Relaxed structures: YSi on InAlP2(001)

The contact is strained to fit the semiconductor's face, in one or more orientations, and the learned potential PET-MAD chose the terminations. DFT then relaxed each cell, with the semiconductor's middle held.

A periodic cell with two interfaces (Al16In16P37Si16Y24), relaxed in r2SCAN:
109
Lattice="8.0236 0 0 0 8.0236 0 3.3729 -0.0393 38.469" pbc="T T T"
P 2.006 0 0
P 6.018 0 0
P 2.006 4.012 0
P 6.018 4.012 0
In 2.006 2.006 1.552
In 6.018 2.006 1.552
In 2.006 6.018 1.552
In 6.018 6.018 1.552
P 4.012 2.006 3.104
P 8.024 2.006 3.104
P 4.012 6.018 3.104
P 8.024 6.018 3.104
Al 4.012 0 4.398
Al 8.024 0 4.398
Al 4.012 4.012 4.398
Al 8.024 4.012 4.398
P 2.006 -0.004 5.718
P 6.017 -0.006 5.689
P 2.006 4.004 5.718
P 6.017 4.012 5.689
In 6.015 2.003 7.219
In 6.015 6.014 7.233
In 2.004 1.999 7.277
In 2.005 6.011 7.268
P 4.065 1.995 8.875
P 7.966 1.995 8.873
P 4.052 6.007 8.863
P 7.98 6.007 8.862
Al 3.312 4.003 10.002
Al 8.719 4.003 10.001
Al 3.312 8.009 10.002
Al 8.719 8.009 10.001
Y 6.016 1.987 11.594
Y 6.018 5.999 11.676
P 4.054 0.022 12.221
P 7.978 0.022 12.221
P 4.054 3.952 12.221
P 7.979 3.952 12.22
Y 2.006 5.997 12.635
Y 2.005 1.986 12.682
P 6.019 5.998 14.256
Y 4.126 4.065 15.081
Y 7.91 4.065 15.079
Y 4.126 7.93 15.082
Y 7.91 7.93 15.08
Si 2.006 1.986 15.601
Si 2.006 5.997 15.568
Si 6.018 1.986 15.941
Si 6.019 5.996 16.404
Si 4.01 1.985 17.393
Si 8.03 1.985 17.39
Si 3.994 5.997 17.575
Si 8.047 5.997 17.571
Y 2.007 0.002 18.103
Y 2.007 3.968 18.102
Y 6.022 0.049 18.278
Y 6.022 3.921 18.278
Y 3.979 1.984 20.491
Y 8.053 1.984 20.492
Y 3.997 5.997 20.509
Y 8.036 5.996 20.508
Si 1.998 3.992 21.13
Si 1.999 8 21.127
Si 6.013 -0.015 21.204
Si 6.01 3.983 21.203
Si 4.017 -0.019 22.863
Si 8.024 -0.019 22.861
Si 4.019 3.986 22.864
Si 8.026 3.986 22.865
Y 6.01 1.985 23.482
Y 10.023 1.985 23.459
Y 6.011 5.994 23.473
Y 10.022 5.994 23.461
Y 4.061 -0.025 25.902
Y 8.08 -0.026 25.898
Y 4.088 3.99 25.911
Y 8.11 3.991 25.908
P 10.102 1.946 26.247
P 6.092 1.945 26.259
P 6.093 6.031 26.257
P 10.104 6.031 26.251
In 9.401 2.55 28.693
In 5.39 2.551 28.699
In 5.387 5.416 28.696
In 9.399 5.415 28.694
P 3.374 1.957 30.164
P 7.389 1.958 30.166
P 3.373 5.998 30.167
P 7.386 5.998 30.168
Al 3.403 3.977 31.48
Al 7.416 3.977 31.481
Al 3.338 7.989 31.462
Al 7.351 7.989 31.463
P 5.407 3.973 32.785
P 9.419 3.973 32.787
P 5.349 7.985 32.773
P 9.361 7.985 32.774
In 5.379 1.967 34.329
In 9.391 1.967 34.329
In 5.379 5.978 34.329
In 9.391 5.978 34.329
P 3.373 1.967 35.881
P 7.385 1.967 35.881
P 3.373 5.978 35.881
P 7.385 5.978 35.881
Al 3.373 3.972 37.175
Al 7.385 3.972 37.175
Al 3.373 7.984 37.175
Al 7.385 7.984 37.175

A periodic cell with two interfaces (Al20In20P46Si20Y33), relaxed in r2SCAN:
139
Lattice="4.0118 8.0236 0 -8.0236 4.0118 0 2.9692 -1.9517 39.5044" pbc="T T T"
P -6.018 4.012 0
P -2.006 4.012 0
P 2.006 4.012 0
P -2.006 8.024 0
P 2.006 8.024 0
In -2.006 2.006 1.552
In -6.018 6.018 1.552
In -2.006 6.018 1.552
In 2.006 6.018 1.552
In -2.006 10.03 1.552
P -4.012 2.006 3.104
P 0 2.006 3.104
P -4.012 6.018 3.104
P 0 6.018 3.104
P -4.012 10.03 3.104
Al 0 0 4.398
Al -4.012 4.012 4.398
Al 0 4.012 4.398
Al -4.012 8.024 4.398
Al 0 8.024 4.398
P -1.995 4.068 5.632
P -6.025 3.942 5.697
P 2.018 8.016 5.689
P -2.001 8.061 5.714
P 1.996 3.998 5.751
In -2.438 2.081 7.108
In -6.146 5.924 7.237
In -2.017 6.033 7.228
In 2.064 6.042 7.297
In -1.351 10.026 7.312
P -3.748 9.769 8.637
P -0.23 2.182 8.676
P -4.063 5.598 8.787
P -0.073 6.297 8.937
Al -3.794 7.685 9.792
Al -0.303 4.15 9.966
Y -2.01 0.987 10.293
P -0.541 9.982 10.324
Al -3.416 4.056 10.569
Al -1.23 7.718 10.593
Al 3.676 6.383 10.808
P 2.111 4.377 11.003
P -4.118 4.645 12.813
P -0.848 6.973 12.854
P -3.269 10.18 12.932
P -1.69 1.354 12.972
P 1.491 3.719 12.987
Y -3.675 7.422 12.99
Y -1.332 4.144 13.141
Y -0.445 9.835 13.121
Y 1.09 0.934 13.188
Y 1.919 6.565 13.183
Y -4.059 4.594 15.629
Y -0.871 7.017 15.633
Y -1.659 1.393 15.682
Y 1.557 3.8 15.671
Y -3.27 10.215 15.664
Si 1.158 0.989 16.286
Si -1.256 4.204 16.273
Si 1.94 6.609 16.338
Si -3.662 7.404 16.32
Si -0.472 9.816 16.323
Si 2.765 2.185 17.927
Si -2.869 3.001 17.94
Si 0.345 5.409 17.926
Si -2.057 8.614 17.933
Si 3.555 7.798 17.952
Y -0.047 2.593 18.646
Y -2.465 5.798 18.65
Y -5.672 3.404 18.663
Y 3.149 4.993 18.655
Y 0.75 8.215 18.664
Y 0.347 5.394 20.934
Y 3.563 7.817 20.947
Y -2.066 8.61 20.93
Y 2.753 2.187 20.956
Y -2.857 2.996 20.951
Si -0.041 2.591 21.679
Si -5.681 3.395 21.669
Si 3.16 5 21.675
Si -2.46 5.801 21.659
Si 0.745 8.207 21.658
Si -0.858 7.007 23.222
Si -1.653 1.393 23.297
Si 1.548 3.789 23.274
Si -4.066 4.602 23.28
Si 4.759 6.203 23.257
Y 1.941 6.619 23.937
Y -0.467 9.789 23.922
Y 1.142 0.968 24.021
Y -1.25 4.211 23.952
Y -3.643 7.422 23.973
Y -4.025 4.536 26.293
Y 1.525 3.851 26.401
Y -1.632 1.394 26.601
P 2.064 6.652 26.63
P -0.447 9.806 26.616
P 4.216 3.29 26.703
P -1.231 4.23 26.71
Y 4.782 6.111 26.68
Y -0.83 7.023 26.837
P 1.224 1.029 26.891
In -2.528 4.683 29.129
Y 2.742 2.05 29.153
Y -4.456 2.088 29.337
In 0.959 4.528 29.468
In 1.032 7.377 29.457
In 4.739 7.268 29.641
In -2.698 7.843 29.573
P 3.1 4.004 31.126
P -1.008 4.096 31.11
P 2.891 8.039 31.136
P 2.881 0.063 31.18
P -0.853 8.197 31.346
Al -1.045 2.082 32.407
Al 2.978 2.062 32.548
Al 2.956 6.036 32.46
Al -1.02 6.071 32.473
Al -1.057 10.155 32.643
P -3.007 2.081 33.81
P 0.939 2.066 33.778
P -3.025 6.067 33.8
P 0.974 6.055 33.793
P 4.927 6.076 33.825
In 0.963 0.054 35.364
In -3.049 4.066 35.364
In 0.963 4.066 35.364
In 4.975 4.066 35.364
In 0.963 8.078 35.364
P 2.969 0.054 36.916
P -1.043 4.066 36.916
P 2.969 4.066 36.916
P -1.043 8.078 36.916
P 2.969 8.078 36.916
Al -1.043 2.06 38.21
Al 2.969 2.06 38.21
Al -1.043 6.072 38.21
Al 2.969 6.072 38.21
Al -1.043 10.084 38.21
